Relaxed structures from a DFT study of interstitial F in a stack of monoclinic HfO2(010) between TiN(001) electrodes

They can include metastable forms and reference structures, such as a clean host or a free molecule. Learned potentials proposed many of the starting structures, and made any amorphous part.

A periodic cell (Hf56N60O112Ti60), relaxed in r2SCAN:
288
Lattice="10.59 0 0 3.6134 10.0883 0 0.1023 0.1834 29.9502" pbc="T T T"
Ti 7.386 0.631 0.033
Ti 3.297 1.359 0.013
Ti 5.708 3.149 0.045
Ti 8.031 4.873 0.009
N 5.964 5.279 0.01
N 12.426 6.13 0.019
Ti 6.287 7.38 0.015
Ti 8.656 9.073 -0.001
N 6.584 9.453 0.014
N 9.42 0.217 0.06
N 5.314 1.06 0.061
Ti 9.705 2.336 0.061
Ti 1.486 4.085 0.056
N 10.718 8.638 0.062
Ti 4.485 9.812 0.061
Ti 12.704 8.224 0.16
Ti 9.436 0.249 2.149
N 7.386 0.65 2.128
Ti 5.326 1.054 2.145
N 3.275 1.478 2.077
Ti 1.22 1.897 2.086
N 9.754 2.34 2.108
Ti 7.704 2.762 2.117
N 5.648 3.168 2.091
Ti 3.59 3.6 2.063
N 1.532 4.003 2.102
Ti 10.074 4.451 2.106
N 8.015 4.857 2.091
Ti 5.961 5.276 2.101
N 3.904 5.688 2.086
Ti 12.429 6.093 2.136
N 10.38 6.536 2.116
Ti 8.326 6.953 2.109
N 6.279 7.361 2.095
Ti 4.234 7.772 2.094
N 12.745 8.212 2.125
N 8.632 9.048 2.122
Ti 6.592 9.456 2.122
N 4.521 9.883 2.109
Ti 10.664 8.629 2.161
N 9.444 0.224 4.226
N 5.333 1.066 4.233
Ti 3.277 1.486 4.207
N 1.226 1.901 4.191
Ti 9.76 2.329 4.211
N 7.701 2.751 4.222
Ti 5.645 3.177 4.175
N 3.595 3.579 4.201
Ti 1.538 4.007 4.204
N 10.072 4.43 4.232
Ti 8.017 4.851 4.234
N 5.962 5.261 4.216
Ti 3.912 5.674 4.228
N 12.441 6.104 4.235
N 8.329 6.946 4.237
Ti 6.273 7.356 4.231
N 4.218 7.779 4.206
Ti 12.749 8.208 4.237
N 6.582 9.463 4.229
Ti 4.526 9.879 4.207
Ti 7.394 0.65 4.255
Ti 10.378 6.528 4.267
N 10.692 8.634 4.255
Ti 8.641 9.035 4.253
Ti 9.463 0.227 6.311
Ti 5.336 1.094 6.318
N 3.284 1.476 6.325
Ti 1.247 1.911 6.279
N 9.761 2.322 6.311
Ti 7.678 2.758 6.322
Ti 3.607 3.559 6.32
N 1.548 3.998 6.332
N 8.013 4.841 6.346
Ti 5.957 5.231 6.331
N 3.908 5.669 6.334
Ti 12.444 6.093 6.346
N 10.389 6.523 6.349
N 6.276 7.347 6.338
Ti 4.228 7.765 6.313
N 12.758 8.207 6.329
Ti 6.592 9.461 6.346
N 4.535 9.88 6.31
N 7.397 0.651 6.361
N 5.644 3.162 6.357
Ti 10.075 4.417 6.367
Ti 8.334 6.934 6.375
Ti 10.684 8.631 6.376
N 8.642 9.056 6.35
N 1.243 1.896 8.347
N 9.485 0.216 8.443
Ti 7.408 0.764 8.416
Ti 3.268 1.497 8.411
Ti 9.819 2.261 8.365
N 7.681 2.753 8.432
N 3.577 3.549 8.436
Ti 1.566 3.955 8.396
Ti 7.95 4.756 8.404
Ti 3.925 5.646 8.405
Ti 10.421 6.501 8.371
Ti 6.222 7.328 8.396
N 4.226 7.764 8.395
Ti 12.833 8.244 8.374
Ti 8.617 9.124 8.372
Ti 4.536 9.885 8.366
N 5.346 1.074 8.452
N 10.073 4.407 8.55
N 5.953 5.235 8.498
N 12.452 6.121 8.514
N 8.36 6.937 8.529
N 10.683 8.649 8.513
N 6.586 9.441 8.535
Ti 5.6 3.134 8.704
O 9.927 2.243 10.382
O 4.536 9.826 10.429
O 7.762 0.594 10.525
O 3.167 1.349 10.477
O 8.044 4.902 10.538
O 3.828 5.504 10.478
O 6.414 7.293 10.518
O 12.662 8.29 10.511
O 5.311 3.327 10.603
O 1.519 4.175 10.578
O 10.452 6.521 10.616
O 8.58 8.954 10.635
Hf 10.664 8.914 10.705
Hf 10.016 4.123 10.788
Hf 8.354 6.863 10.79
Hf 6.444 9.498 10.838
Hf 12.63 6.259 10.896
Hf 9.756 0.312 11.143
Hf 5.662 5.28 11.446
Hf 3.329 3.084 11.455
O 5.059 6.814 12.538
O 10.836 8.782 12.677
O 9.826 1.511 12.772
O 4.356 4.255 12.817
O 9.784 4.267 12.799
O 12.649 6.104 12.824
O 6.139 9.432 12.844
O 4.267 1.627 12.904
O 6.868 4.373 12.878
O 8.472 6.832 12.854
O 13.676 9.163 12.892
O 1.967 3.142 12.992
O 7.327 1.429 13.52
Hf 5.859 2.672 13.777
Hf 4.584 8.137 13.83
Hf 10.821 2.866 13.919
Hf 9.827 7.891 14.086
Hf 8.865 0.268 14.236
Hf 8.239 5.051 14.175
Hf 3.647 0.318 14.336
Hf 2.917 5.018 14.265
O 9.949 6.153 14.946
O 4.436 6.282 14.969
O 10.554 1.224 15.104
O 8.421 8.847 15.155
O 5.283 1.281 15.272
O 9.43 3.75 15.373
O 1.478 3.836 15.386
O 4.149 3.752 15.446
O 6.826 3.757 15.36
O 5.847 8.91 15.357
O 11.129 8.895 15.37
O 3.218 8.848 15.461
O 2.596 1.323 15.627
O 7.237 6.255 15.577
O 12.543 6.246 15.745
O 8.141 1.148 16.017
Hf 5.506 5.168 16.303
Hf 0.988 0.134 16.462
Hf 10.88 5.17 16.463
Hf 6.395 0.261 16.561
Hf 7.23 7.913 16.801
Hf 12.572 7.954 16.845
Hf 2.864 2.945 16.884
Hf 8.16 2.929 16.905
O 5.566 6.884 17.491
O 10.834 6.905 17.537
O 1.147 1.854 17.616
O 8.698 9.297 17.836
O 4.304 4.3 17.926
O 9.59 4.31 17.932
O 1.654 4.313 17.996
O 6.916 4.262 17.985
O 6.066 9.337 17.959
O 3.402 9.363 17.965
O 11.341 9.329 18.051
O 3.884 1.801 18.238
O 8.191 6.874 18.306
O 2.917 6.904 18.35
O 9.021 1.9 18.452
Hf 5.565 2.894 18.955
Hf 10.796 2.914 19.045
Hf 4.648 7.944 18.998
Hf 9.923 7.941 19.005
Hf 8.206 5.137 19.444
Hf 7.366 10.194 19.406
Hf 9.018 0.126 19.465
Hf 2.948 5.169 19.453
O 5.525 1.164 20.088
O 10.762 1.184 20.134
O 4.666 6.221 20.109
O 9.931 6.222 20.13
O 6.804 3.743 20.49
O 1.505 3.777 20.491
O 5.923 8.826 20.463
O 8.565 8.83 20.549
O 11.204 8.803 20.535
O 4.152 3.782 20.595
O 9.433 3.774 20.6
O 3.282 8.82 20.573
O 2.856 1.177 20.882
O 7.272 6.211 20.897
O 8.137 1.15 21.014
O 12.612 6.224 20.952
Hf 6.389 0.141 21.61
Hf 1.095 0.16 21.573
Hf 5.582 5.14 21.584
Hf 10.87 5.165 21.579
Hf 2.881 2.866 22.033
Hf 7.279 7.925 21.986
Hf 12.597 7.96 22.019
Hf 8.199 2.87 22.106
O 1.148 1.871 22.696
O 5.55 6.892 22.706
O 6.433 1.811 22.835
O 10.91 6.842 22.768
O 1.733 4.27 23.108
O 4.305 4.295 23.121
O 6.923 4.262 23.109
O 9.596 4.363 23.063
O 11.378 9.317 23.141
O 3.424 9.415 23.061
O 6.103 9.352 23.076
O 8.706 9.357 23.101
O 8.225 6.878 23.442
O 3.724 1.843 23.605
O 9.257 1.843 23.556
O 2.931 6.98 23.598
Hf 4.69 8.114 24.14
Hf 10.873 3.043 24.195
Hf 9.922 7.92 24.166
Hf 5.45 2.912 24.263
Hf 2.985 5.223 24.532
Hf 8.168 5.154 24.578
Hf 7.329 10.087 24.619
Hf 12.596 10.111 24.641
O 5.176 1.261 25.535
O 11.856 4.81 25.474
O 4.736 6.574 25.533
O 0.918 1.847 25.638
O 9.359 3.775 25.643
O 6.79 3.932 25.606
O 9.608 6.352 25.585
O 8.539 8.728 25.609
O 11.132 8.886 25.584
O 5.847 9.064 25.617
O 4.127 3.981 25.73
O 3.28 8.874 25.695
O 7.941 1.359 25.755
Hf 9.984 10.158 26.62
Hf 6.025 5.431 26.916
Hf 10.524 4.859 27.032
Hf 7.912 2.861 27.197
Hf 8.489 7.265 27.224
Hf 4.572 8.14 27.173
Hf 1.16 1.819 27.61
O 8.124 5.059 27.743
O 3.188 1.803 27.808
Hf 3.717 3.734 27.755
O 6.435 7.359 27.76
O 9.876 2.779 27.887
O 5.834 3.498 27.888
O 1.64 4.018 27.885
O 4.117 5.917 27.857
O 10.384 6.644 27.932
O 4.501 9.981 27.943
O 8.908 9.149 27.994
O 7.343 1.069 28.056
N 4.288 7.978 29.782
N 1.293 2.048 29.893
N 7.812 2.957 29.899
N 3.695 3.775 29.884
N 10.171 4.635 29.941
Ti 4.001 5.967 29.935
Ti 10.503 6.735 29.928
N 8.425 7.138 29.877

A periodic cell (FHf56N60O112Ti60), relaxed in HSE06:
289
Lattice="10.59 0 0 3.6134 10.0883 0 0.1023 0.1834 29.9502" pbc="T T T"
Ti 3.299 1.328 0.039
N 10.059 4.453 0.005
N 5.954 5.277 0.047
Ti 3.909 5.805 0.017
N 12.415 6.126 0.048
Ti 10.384 6.544 0.007
Ti 8.657 9.06 0.037
N 6.576 9.454 0.04
N 9.411 0.207 0.089
Ti 7.378 0.622 0.057
N 5.298 1.054 0.086
Ti 9.675 2.333 0.103
Ti 5.72 3.152 0.087
Ti 1.47 4.101 0.099
Ti 8.034 4.876 0.051
Ti 6.274 7.371 0.061
N 10.712 8.628 0.093
Ti 4.468 9.788 0.092
Ti 12.689 8.214 0.203
N 7.374 0.64 2.135
N 3.265 1.466 2.079
Ti 1.216 1.894 2.107
N 9.746 2.333 2.124
Ti 7.692 2.752 2.125
N 5.635 3.16 2.101
Ti 3.574 3.6 2.072
N 1.522 3.99 2.119
Ti 10.071 4.445 2.111
N 8.003 4.848 2.109
Ti 5.952 5.267 2.129
N 3.896 5.677 2.1
N 10.368 6.527 2.132
Ti 8.312 6.952 2.131
N 6.272 7.348 2.121
Ti 4.232 7.759 2.088
N 12.732 8.204 2.144
N 8.616 9.04 2.136
Ti 6.591 9.439 2.146
N 4.507 9.877 2.122
Ti 9.417 0.247 2.172
Ti 5.312 1.038 2.171
Ti 12.415 6.07 2.158
Ti 10.638 8.614 2.183
N 9.43 0.207 4.223
N 5.32 1.048 4.231
Ti 3.252 1.475 4.219
N 1.211 1.884 4.19
Ti 9.748 2.312 4.202
N 7.69 2.735 4.224
Ti 5.641 3.178 4.156
N 3.582 3.561 4.198
Ti 1.517 3.999 4.185
N 10.059 4.413 4.237
Ti 8.008 4.83 4.249
N 5.947 5.245 4.214
Ti 3.898 5.665 4.247
N 12.427 6.09 4.237
N 8.314 6.929 4.245
Ti 6.244 7.328 4.243
N 4.2 7.764 4.213
Ti 12.739 8.194 4.247
Ti 8.631 9.001 4.243
N 6.565 9.45 4.23
Ti 4.489 9.853 4.214
Ti 7.403 0.64 4.272
Ti 10.365 6.505 4.293
N 10.678 8.62 4.256
Ti 9.446 0.204 6.29
N 7.381 0.624 6.348
Ti 5.312 1.08 6.282
N 3.265 1.454 6.308
Ti 1.244 1.899 6.25
N 9.745 2.3 6.301
Ti 7.653 2.741 6.313
N 5.625 3.14 6.346
Ti 3.592 3.533 6.299
N 1.533 3.971 6.317
N 7.994 4.815 6.332
Ti 5.942 5.203 6.31
N 3.887 5.649 6.322
Ti 12.409 6.067 6.334
N 10.368 6.502 6.333
N 6.255 7.32 6.328
Ti 4.214 7.738 6.314
N 12.738 8.187 6.319
N 8.623 9.033 6.335
Ti 6.591 9.434 6.344
N 4.519 9.859 6.303
Ti 10.06 4.408 6.373
Ti 8.319 6.901 6.376
Ti 10.642 8.595 6.371
N 1.23 1.878 8.328
Ti 9.817 2.215 8.337
Ti 10.409 6.463 8.338
Ti 12.848 8.242 8.342
Ti 8.589 9.122 8.344
Ti 4.503 9.881 8.342
N 9.457 0.195 8.426
Ti 7.391 0.759 8.372
N 5.331 1.032 8.413
Ti 3.255 1.478 8.365
N 7.664 2.721 8.417
N 3.547 3.52 8.422
Ti 1.549 3.905 8.364
Ti 7.907 4.694 8.368
Ti 3.908 5.596 8.363
Ti 6.164 7.287 8.354
N 4.2 7.739 8.389
N 10.054 4.376 8.538
N 5.929 5.207 8.464
N 12.425 6.099 8.499
N 8.329 6.904 8.524
N 10.656 8.616 8.485
N 6.562 9.395 8.528
Ti 5.566 3.123 8.675
O 3.237 1.279 10.423
O 9.917 2.212 10.377
O 3.802 5.485 10.441
O 4.502 9.846 10.421
O 7.72 0.561 10.498
O 1.51 4.15 10.536
O 8.016 4.837 10.544
O 12.648 8.272 10.484
O 5.28 3.34 10.577
O 10.423 6.485 10.594
O 6.335 7.204 10.594
O 8.553 8.896 10.629
Hf 10.637 8.869 10.635
Hf 9.999 4.101 10.743
Hf 8.301 6.807 10.689
Hf 6.409 9.455 10.754
Hf 12.607 6.238 10.854
Hf 9.694 0.319 11.142
Hf 3.231 3.009 11.375
Hf 5.571 5.219 11.463
O 4.747 6.675 12.633
O 10.923 8.721 12.617
O 1.75 2.527 12.655
O 9.432 1.523 12.811
O 4.202 4.134 12.807
O 9.76 4.222 12.786
O 12.521 5.94 12.779
O 8.469 6.777 12.836
O 6.16 9.322 12.824
O 4.3 1.577 12.931
O 13.737 9.212 12.886
O 6.745 4.332 12.988
Hf 10.842 2.798 13.833
Hf 4.636 8.198 13.808
O 6.925 1.089 14.046
Hf 5.677 2.703 13.962
Hf 9.844 7.856 13.966
Hf 8.278 5.038 14.138
Hf 8.873 0.209 14.262
Hf 3.591 0.325 14.298
Hf 3.081 5.273 14.254
O 9.973 6.162 14.917
O 10.565 1.196 15.018
O 1.582 3.917 15.147
O 4.546 6.42 15.107
O 8.539 8.971 15.053
O 11.171 8.8 15.337
O 9.502 3.766 15.385
O 4.25 3.88 15.392
O 3.248 8.875 15.437
O 5.906 8.945 15.378
O 2.472 1.38 15.517
O 4.954 1.45 15.547
O 6.897 3.737 15.453
O 7.317 6.285 15.587
O 12.596 6.316 15.719
O 8.261 1.131 16.094
Hf 6.411 0.232 16.212
Hf 0.998 0.17 16.444
Hf 5.62 5.228 16.37
Hf 10.983 5.184 16.382
Hf 2.945 2.918 16.786
Hf 7.293 7.967 16.805
Hf 8.303 2.989 16.875
Hf 12.6 8 16.863
O 1.152 1.907 17.542
O 10.91 6.894 17.533
O 5.686 6.918 17.565
F 6.48 1.829 17.666
O 8.759 9.336 17.712
O 1.751 4.307 17.896
O 4.371 4.348 17.915
O 9.673 4.333 17.898
O 6.991 4.25 18.017
O 3.438 9.383 17.96
O 6.105 9.387 17.955
O 11.373 9.36 18.012
O 3.844 1.896 18.293
O 2.982 6.934 18.331
O 8.264 6.916 18.291
O 9.053 1.954 18.48
Hf 10.85 2.937 19.029
Hf 4.693 7.983 19.017
Hf 9.972 7.995 18.952
Hf 5.5 3.032 19.119
Hf 3.785 0.165 19.397
Hf 2.964 5.217 19.416
Hf 9.051 0.159 19.453
Hf 8.266 5.193 19.451
O 5.53 1.229 20.106
O 10.811 1.207 20.111
O 4.683 6.245 20.12
O 9.97 6.273 20.12
O 1.544 3.832 20.453
O 6.829 3.814 20.535
O 5.962 8.871 20.466
O 8.606 8.887 20.512
O 11.243 8.858 20.512
O 4.192 3.816 20.579
O 9.47 3.822 20.587
O 3.317 8.859 20.569
O 2.883 1.209 20.889
O 7.304 6.264 20.889
O 12.636 6.261 20.927
O 8.166 1.196 21.005
Hf 1.125 0.193 21.582
Hf 6.433 0.178 21.611
Hf 5.624 5.219 21.632
Hf 10.901 5.204 21.575
Hf 7.329 7.978 21.987
Hf 12.627 7.988 22.019
Hf 2.897 2.89 22.057
Hf 8.236 2.906 22.127
O 1.177 1.91 22.695
O 5.606 6.943 22.723
O 6.474 1.845 22.841
O 10.948 6.876 22.762
O 1.758 4.3 23.113
O 4.328 4.321 23.12
O 6.948 4.296 23.133
O 9.625 4.382 23.054
O 11.405 9.344 23.134
O 3.451 9.441 23.058
O 6.132 9.387 23.081
O 8.736 9.377 23.087
O 8.264 6.902 23.434
O 3.754 1.872 23.608
O 9.285 1.873 23.574
O 2.974 6.999 23.577
Hf 10.894 3.083 24.224
Hf 9.944 7.94 24.174
Hf 4.707 8.157 24.164
Hf 5.475 2.937 24.284
Hf 8.183 5.192 24.613
Hf 3.016 5.259 24.557
Hf 7.354 10.109 24.632
Hf 12.611 10.142 24.658
O 5.199 1.276 25.54
O 11.887 4.849 25.493
O 6.818 3.93 25.626
O 9.625 6.385 25.599
O 4.714 6.611 25.554
O 8.564 8.756 25.607
O 11.148 8.914 25.582
O 5.872 9.093 25.625
O 0.94 1.906 25.672
O 9.387 3.813 25.652
O 4.162 4.014 25.744
O 3.307 8.912 25.691
O 7.969 1.367 25.796
Hf 9.995 10.166 26.643
Hf 6.03 5.434 26.927
Hf 10.541 4.87 27.059
Hf 7.915 2.874 27.244
Hf 8.49 7.273 27.245
Hf 4.585 8.149 27.209
Hf 1.158 1.831 27.662
O 3.187 1.816 27.849
Hf 3.719 3.746 27.802
O 8.118 5.066 27.763
O 6.433 7.363 27.776
O 9.876 2.796 27.91
O 5.834 3.517 27.912
O 1.641 4.025 27.911
O 4.13 5.917 27.88
O 10.374 6.647 27.96
O 8.917 9.146 28.01
O 4.501 9.986 27.967
O 7.331 1.08 28.086
N 4.274 7.976 29.789
N 1.287 2.041 29.919
N 7.806 2.955 29.914
N 3.687 3.774 29.909
N 8.42 7.132 29.907

A periodic cell (Hf56N60O112Ti60), relaxed in HSE06:
288
Lattice="10.59 0 0 3.6134 10.0883 0 0.1023 0.1834 29.9502" pbc="T T T"
Ti 3.31 1.332 0.03
N 10.066 4.458 0.011
Ti 8.041 4.878 0.043
N 5.961 5.283 0.048
Ti 3.914 5.815 0.012
N 12.422 6.134 0.048
Ti 8.665 9.062 0.031
N 6.584 9.461 0.043
N 9.419 0.213 0.088
Ti 7.387 0.627 0.051
N 5.301 1.06 0.088
Ti 9.679 2.339 0.101
Ti 5.726 3.164 0.084
Ti 1.477 4.104 0.098
Ti 6.282 7.373 0.059
N 10.72 8.633 0.089
Ti 4.478 9.794 0.095
Ti 12.699 8.224 0.205
N 7.383 0.65 2.133
N 3.275 1.477 2.075
Ti 1.226 1.905 2.107
N 9.757 2.343 2.122
Ti 7.702 2.761 2.128
N 5.646 3.171 2.099
Ti 3.584 3.612 2.075
N 1.533 4 2.117
Ti 10.083 4.455 2.112
N 8.015 4.857 2.105
Ti 5.963 5.276 2.126
N 3.907 5.688 2.098
N 10.38 6.536 2.128
Ti 8.325 6.962 2.135
N 6.283 7.359 2.116
Ti 4.245 7.769 2.101
N 12.743 8.214 2.146
N 8.629 9.049 2.134
Ti 6.605 9.447 2.149
N 4.518 9.887 2.122
Ti 9.426 0.258 2.172
Ti 5.326 1.048 2.171
Ti 12.425 6.08 2.158
Ti 10.647 8.624 2.182
N 9.444 0.221 4.223
N 5.335 1.063 4.231
Ti 3.266 1.49 4.229
N 1.226 1.899 4.187
Ti 9.762 2.324 4.201
N 7.705 2.75 4.224
Ti 5.657 3.192 4.151
N 3.598 3.577 4.196
Ti 1.532 4.013 4.18
N 10.075 4.427 4.235
N 5.963 5.26 4.213
Ti 3.913 5.681 4.245
N 12.444 6.104 4.235
N 8.332 6.944 4.241
Ti 6.262 7.343 4.235
N 4.217 7.779 4.212
Ti 12.753 8.211 4.243
Ti 8.648 9.018 4.241
N 6.581 9.466 4.226
Ti 4.503 9.869 4.21
Ti 7.418 0.655 4.269
Ti 8.024 4.844 4.252
Ti 10.384 6.52 4.292
N 10.694 8.634 4.254
Ti 1.267 1.919 6.248
Ti 9.467 0.222 6.286
Ti 5.328 1.105 6.282
N 3.285 1.473 6.315
N 9.764 2.318 6.3
Ti 7.669 2.761 6.309
N 5.646 3.161 6.343
Ti 3.617 3.552 6.292
N 1.553 3.992 6.322
N 8.016 4.835 6.332
Ti 5.969 5.219 6.311
N 3.91 5.668 6.322
Ti 12.429 6.084 6.329
N 10.389 6.521 6.332
N 6.278 7.34 6.327
Ti 4.233 7.759 6.301
N 12.759 8.204 6.317
N 8.644 9.054 6.337
Ti 6.61 9.457 6.327
N 4.54 9.877 6.298
N 7.4 0.645 6.351
Ti 10.076 4.426 6.364
Ti 8.345 6.92 6.361
Ti 10.666 8.616 6.365
N 1.248 1.9 8.322
Ti 9.843 2.236 8.337
Ti 10.43 6.491 8.332
Ti 12.861 8.26 8.339
Ti 8.612 9.135 8.343
Ti 4.536 9.887 8.333
N 9.486 0.213 8.415
Ti 7.41 0.776 8.376
N 5.352 1.057 8.418
Ti 3.268 1.504 8.375
N 7.683 2.746 8.41
N 3.572 3.549 8.404
Ti 1.578 3.933 8.374
Ti 7.935 4.726 8.369
Ti 3.937 5.628 8.367
Ti 6.205 7.327 8.358
N 4.228 7.763 8.372
N 10.083 4.397 8.529
N 5.955 5.231 8.467
N 12.451 6.117 8.487
N 8.367 6.934 8.504
N 10.679 8.641 8.482
N 6.592 9.429 8.512
Ti 5.584 3.14 8.689
O 9.928 2.233 10.35
O 3.177 1.331 10.443
O 3.846 5.552 10.431
O 4.534 9.83 10.395
O 7.77 0.58 10.49
O 1.532 4.163 10.545
O 8.056 4.89 10.503
O 6.413 7.284 10.489
O 12.661 8.284 10.476
O 5.286 3.336 10.572
O 10.452 6.512 10.581
O 8.579 8.939 10.595
Hf 8.355 6.849 10.742
Hf 10.666 8.903 10.663
Hf 10.021 4.115 10.758
Hf 6.438 9.48 10.805
Hf 12.635 6.248 10.856
Hf 9.754 0.31 11.124
Hf 5.64 5.282 11.439
Hf 3.331 3.033 11.473
O 5.072 6.818 12.538
O 10.813 8.759 12.637
O 9.825 1.505 12.76
O 4.341 4.256 12.798
O 9.78 4.257 12.778
O 12.655 6.078 12.787
O 8.479 6.82 12.828
O 6.144 9.439 12.825
O 4.274 1.628 12.895
O 6.86 4.364 12.865
O 13.674 9.161 12.882
O 1.952 3.109 12.976
O 7.327 1.42 13.521
Hf 5.873 2.663 13.776
Hf 4.586 8.143 13.821
Hf 10.811 2.868 13.908
Hf 9.822 7.89 14.063
Hf 8.878 0.268 14.234
Hf 8.239 5.058 14.15
Hf 3.638 0.316 14.329
Hf 2.916 5.032 14.254
O 9.933 6.159 14.941
O 4.426 6.293 14.964
O 10.554 1.23 15.098
O 8.413 8.846 15.135
O 5.274 1.276 15.264
O 5.845 8.923 15.348
O 1.475 3.847 15.372
O 4.139 3.772 15.445
O 6.822 3.762 15.353
O 9.424 3.76 15.363
O 11.125 8.902 15.352
O 3.216 8.862 15.456
O 2.594 1.323 15.628
O 7.226 6.256 15.568
O 12.528 6.256 15.728
O 8.14 1.149 16.013
Hf 5.502 5.174 16.298
Hf 0.987 0.144 16.463
Hf 10.877 5.176 16.453
Hf 6.398 0.265 16.554
Hf 7.228 7.91 16.795
Hf 12.569 7.956 16.839
Hf 2.862 2.947 16.879
Hf 8.159 2.933 16.898
O 5.57 6.885 17.489
O 10.84 6.907 17.536
O 1.149 1.858 17.617
O 8.699 9.297 17.83
O 4.304 4.296 17.928
O 9.59 4.308 17.927
O 1.652 4.31 17.993
O 6.918 4.256 17.987
O 6.066 9.33 17.957
O 11.341 9.325 18.044
O 3.402 9.36 17.964
O 3.883 1.806 18.241
O 2.924 6.904 18.34
O 8.196 6.877 18.3
O 9.028 1.904 18.444
Hf 5.561 2.893 18.959
Hf 10.792 2.917 19.046
Hf 4.644 7.944 18.999
Hf 9.92 7.942 19.003
Hf 8.205 5.142 19.443
Hf 7.365 10.2 19.407
Hf 9.017 0.134 19.462
Hf 2.947 5.173 19.452
O 5.512 1.17 20.098
O 10.752 1.19 20.141
O 4.656 6.225 20.117
O 9.921 6.226 20.134
O 1.5 3.785 20.497
O 6.8 3.753 20.496
O 5.92 8.835 20.465
O 8.562 8.839 20.549
O 11.201 8.816 20.534
O 4.145 3.794 20.604
O 9.429 3.784 20.601
O 3.277 8.829 20.57
O 2.845 1.181 20.884
O 7.262 6.214 20.895
O 12.599 6.228 20.947
O 8.13 1.156 21.015
Hf 6.391 0.148 21.615
Hf 1.093 0.165 21.577
Hf 5.581 5.142 21.591
Hf 10.867 5.17 21.585
Hf 2.876 2.866 22.042
Hf 7.278 7.922 21.988
Hf 12.593 7.959 22.019
Hf 8.199 2.872 22.117
O 1.153 1.867 22.714
O 5.56 6.89 22.716
O 6.443 1.811 22.849
O 10.916 6.843 22.775
O 1.733 4.265 23.127
O 4.306 4.288 23.134
O 6.924 4.259 23.124
O 9.599 4.35 23.069
O 6.102 9.346 23.082
O 11.375 9.311 23.144
O 3.421 9.406 23.059
O 8.706 9.351 23.106
O 8.235 6.877 23.445
O 3.736 1.84 23.609
O 9.26 1.842 23.576
O 2.94 6.975 23.593
Hf 4.684 8.113 24.141
Hf 10.873 3.042 24.215
Hf 9.92 7.919 24.176
Hf 5.452 2.911 24.28
Hf 2.991 5.227 24.547
Hf 8.166 5.161 24.599
Hf 7.339 10.085 24.617
Hf 12.586 10.112 24.649
O 5.175 1.256 25.547
O 11.871 4.835 25.501
O 6.799 3.921 25.626
O 9.607 6.358 25.602
O 4.715 6.593 25.556
O 8.546 8.736 25.622
O 11.126 8.893 25.59
O 5.851 9.064 25.622
O 0.943 1.897 25.683
O 9.366 3.787 25.663
O 3.29 8.895 25.693
O 7.949 1.348 25.794
O 4.143 3.999 25.755
Hf 9.981 10.157 26.642
Hf 6.024 5.43 26.924
Hf 10.531 4.863 27.048
Hf 7.912 2.866 27.229
Hf 8.483 7.261 27.237
Hf 4.599 8.167 27.167
Hf 1.156 1.833 27.662
Hf 3.715 3.751 27.797
O 8.118 5.058 27.771
O 6.434 7.358 27.782
O 3.188 1.817 27.871
O 9.874 2.787 27.918
O 5.832 3.513 27.919
O 1.638 4.023 27.919
O 4.129 5.915 27.894
O 10.373 6.641 27.96
O 8.912 9.139 28.02
O 4.504 9.986 27.973
O 7.326 1.076 28.088
N 4.283 7.982 29.814
N 1.294 2.047 29.928
N 7.811 2.959 29.919
N 3.694 3.781 29.913
Ti 10.494 6.736 29.946
N 8.429 7.134 29.913
